Relaxed crystal structures

TbCo4Ga (P6/mmm), relaxed in r2SCAN:
{"group": "P6/mmm", "cell": {"a": 8.654, "c": 3.974}, "sites": [["Tb", "1a", 0, 0, 0], ["Tb", "2c", "1/3", "2/3", 0], ["Co", "6j", 0.3173, 0, 0], ["Co", "6m", 0.1635, 0.327, 0.5], ["Ga", "3g", 0.5, 0, 0.5]]}

TbCo4Ga (Cmmm), relaxed in r2SCAN:
{"group": "Cmmm", "cell": {"a": 4.858, "b": 8.971, "c": 3.991}, "sites": [["Tb", "2a", 0, 0, 0], ["Co", "4i", 0, 0.3115, 0], ["Co", "4f", 0.25, 0.25, 0.5], ["Ga", "2c", 0.5, 0, 0.5]]}

Tb2Co2Tl (Cmmm), relaxed in r2SCAN:
{"group": "Cmmm", "cell": {"a": 3.83, "b": 14.049, "c": 3.938}, "sites": [["Tb", "4i", 0, 0.137, 0], ["Co", "4j", 0, 0.2897, 0.5], ["Tl", "2c", 0.5, 0, 0.5]]}

Tb2Co2Ge (Cmmm), relaxed in r2SCAN:
{"group": "Cmmm", "cell": {"a": 3.786, "b": 13.031, "c": 3.899}, "sites": [["Tb", "4i", 0, 0.1274, 0], ["Co", "4j", 0, 0.2961, 0.5], ["Ge", "2c", 0.5, 0, 0.5]]}

Tb3Mn2Co7 (R-3m), relaxed in r2SCAN:
{"group": "R-3m", "cell": {"a": 5.131, "c": 23.847}, "sites": [["Tb", "3a", 0, 0, 0], ["Tb", "6c", 0, 0, 0.1406], ["Mn", "6c", 0, 0, 0.3327], ["Co", "3b", 0, 0, 0.5], ["Co", "18h", 0.1676, 0.8324, 0.2486]]}

Tb3Co2Zn3 (Cmcm), relaxed in r2SCAN:
{"group": "Cmcm", "cell": {"a": 3.74, "b": 10.221, "c": 16.181}, "sites": [["Tb", "4c", 0, 0.1592, 0.25], ["Tb", "8f", 0, 0.4424, 0.1066], ["Co", "8f", 0, 0.2681, 0.6185], ["Zn", "4c", 0, 0.871, 0.25], ["Zn", "8f", 0, 0.1629, 0.0303]]}
